Relaxed crystal structures

Cs2AgBSe4 (P-1), relaxed in r2SCAN+rVV10:
{"group": "P-1", "cell": {"a": 7.486, "b": 5.544, "c": 14.149, "alpha": 93.96, "beta": 77.26, "gamma": 88.64}, "sites": [["Cs", "2i", 0.2861, 0.2559, 0.9521], ["Cs", "2i", 0.7277, 0.0529, 0.5913], ["Ag", "2i", 0.1218, 0.3848, 0.2665], ["B", "2i", 0.666, 0.318, 0.2312], ["Se", "2i", 0.9064, 0.2487, 0.151], ["Se", "2i", 0.4485, 0.2699, 0.1768], ["Se", "2i", 0.61, 0.4436, 0.3676], ["Se", "2i", -0.1113, 0.5137, 0.421]]}

Tl2AgBSe4 (P-1), relaxed in r2SCAN+rVV10:
{"group": "P-1", "cell": {"a": 7.219, "b": 4.331, "c": 13.658, "alpha": 79.26, "beta": 78.91, "gamma": 79.15}, "sites": [["Tl", "2i", 0.2718, 0.553, -0.0254], ["Tl", "2i", 0.7668, 0.4709, 0.6096], ["Ag", "2i", 0.0853, 1.2033, 0.2447], ["B", "2i", 0.6577, 0.8952, 0.2301], ["Se", "2i", 0.9195, 0.7996, 0.1591], ["Se", "2i", 0.4361, 0.9442, 0.163], ["Se", "2i", 0.5932, 0.9604, 0.3703], ["Se", "2i", -0.1318, 1.0622, 0.4239]]}

Cs2AgBSe4 (Pc), relaxed in r2SCAN+rVV10:
{"group": "Pc", "cell": {"a": 11.85, "b": 6.922, "c": 6.185, "beta": 103.69}, "sites": [["Cs", "2a", 0.348, 0.3163, 0.978], ["Cs", "2a", 0.7706, 0.331, 0.162], ["Ag", "2a", 0.5607, -0.0003, 0.8218], ["B", "2a", 0.0224, 0.0389, -0.0117], ["Se", "2a", 0.9242, 0.8965, 0.178], ["Se", "2a", 0.079, 0.2938, 0.1462], ["Se", "2a", 0.1688, 0.1254, 0.475], ["Se", "2a", 0.5546, 0.7212, 0.0694]]}

Cs2AgBSe4 (Pc), relaxed in r2SCAN+rVV10:
{"group": "Pc", "cell": {"a": 7.309, "b": 12.501, "c": 6.078, "beta": 105.9}, "sites": [["Cs", "2a", 0.09, 0.3288, 0.63], ["Cs", "2a", 0.6058, 0.1817, 0.0502], ["Ag", "2a", 0.5787, 0.4993, 0.2902], ["B", "2a", 0.0428, 0.0213, -0.0159], ["Se", "2a", 0.8817, 0.9419, 0.1623], ["Se", "2a", 0.1391, 0.1615, 0.1496], ["Se", "2a", 0.2864, 0.0688, 0.4923], ["Se", "2a", 0.5735, 0.3448, 0.54]]}

Tl2AgBSe4 (P-1), relaxed in r2SCAN+rVV10:
{"group": "P-1", "cell": {"a": 7.168, "b": 7.006, "c": 8.759, "alpha": 67.66, "beta": 82.73, "gamma": 76.31}, "sites": [["Tl", "2i", 0.4341, 0.2688, 0.3282], ["Tl", "2i", 0.8525, 0.4188, 0.3304], ["Ag", "2i", 0.6334, 0.9788, 0.1306], ["B", "2i", 0.1219, 0.878, 0.2227], ["Se", "2i", 0.3851, 0.7712, 0.3247], ["Se", "2i", 0.8893, 0.8363, 0.3793], ["Se", "2i", 0.1195, 0.1904, 0.0816], ["Se", "2i", 0.1739, 0.7087, 0.0648]]}

Tl2AgBSe4 (P-1), relaxed in r2SCAN+rVV10:
{"group": "P-1", "cell": {"a": 6.924, "b": 8.877, "c": 7.409, "alpha": 109.33, "beta": 88.69, "gamma": 110.99}, "sites": [["Tl", "2i", 0.7135, 0.2928, 0.6834], ["Tl", "2i", 0.1306, 0.046, 0.7232], ["Ag", "2i", 0.3157, 0.8639, 0.8966], ["B", "2i", 0.3065, 0.3139, 0.2817], ["Se", "2i", 0.076, 0.2902, 0.0867], ["Se", "2i", 0.359, 0.1043, 0.2935], ["Se", "2i", 0.5623, 0.4785, 0.2053], ["Se", "2i", 0.1908, 0.4281, 0.5242]]}

Tl2AgBSe4 (P-1), relaxed in PBEsol:
{"group": "P-1", "cell": {"a": 7.085, "b": 6.921, "c": 8.79, "alpha": 67.3, "beta": 82.79, "gamma": 76.32}, "sites": [["Tl", "2i", 0.4378, 0.2625, 0.3294], ["Tl", "2i", 0.8565, 0.4146, 0.3328], ["Ag", "2i", 0.6348, 0.9806, 0.1267], ["B", "2i", 0.1208, 0.8825, 0.2218], ["Se", "2i", 0.3868, 0.7752, 0.3244], ["Se", "2i", 0.8855, 0.8397, 0.3764], ["Se", "2i", 0.1197, 0.197, 0.0776], ["Se", "2i", 0.1783, 0.7071, 0.0701]]}

Tl2AgBSe4 (P-1), relaxed in PBEsol:
{"group": "P-1", "cell": {"a": 7.007, "b": 7.033, "c": 9.129, "alpha": 73.74, "beta": 103.14, "gamma": 75.55}, "sites": [["Tl", "2i", 0.5678, 0.249, 0.3508], ["Tl", "2i", -0.0559, 0.469, 0.2885], ["Ag", "2i", 0.6808, 0.9976, 0.1262], ["B", "2i", 0.2239, 0.8693, 0.2149], ["Se", "2i", 0.5342, 0.7834, 0.3267], ["Se", "2i", 0.0515, 0.8337, 0.3628], ["Se", "2i", 0.1556, 0.183, 0.0817], ["Se", "2i", 0.2146, 0.7026, 0.0606]]}

Tl2AgBSe4 (Pc), relaxed in PBEsol:
{"group": "Pc", "cell": {"a": 10.779, "b": 6.443, "c": 6.196, "beta": 114.44}, "sites": [["Tl", "2a", 0.356, 0.2814, 0.97], ["Tl", "2a", 0.7742, 0.4028, 0.0608], ["Ag", "2a", 0.5715, -0.0079, 0.859], ["B", "2a", -0.0031, 0.0399, -0.115], ["Se", "2a", 0.8762, 0.9115, 0.0354], ["Se", "2a", 0.0741, 0.3138, 0.0581], ["Se", "2a", 0.1661, 0.1357, 0.4286], ["Se", "2a", 0.5327, 0.7009, 0.0899]]}

K2AgBSe4 (P-1), relaxed in r2SCAN+rVV10:
{"group": "P-1", "cell": {"a": 7.333, "b": 7.01, "c": 9.334, "alpha": 67.49, "beta": 79.06, "gamma": 69.78}, "sites": [["K", "2i", 0.4333, 0.2549, 0.3282], ["K", "2i", 0.8778, 0.387, 0.3527], ["Ag", "2i", 0.6353, 0.8938, 0.1287], ["B", "2i", 0.1048, 0.8888, 0.2095], ["Se", "2i", 0.3568, 0.7912, 0.3197], ["Se", "2i", 0.8582, 0.8703, 0.3483], ["Se", "2i", 0.083, 0.2075, 0.0692], ["Se", "2i", 0.1946, 0.6956, 0.0728]]}
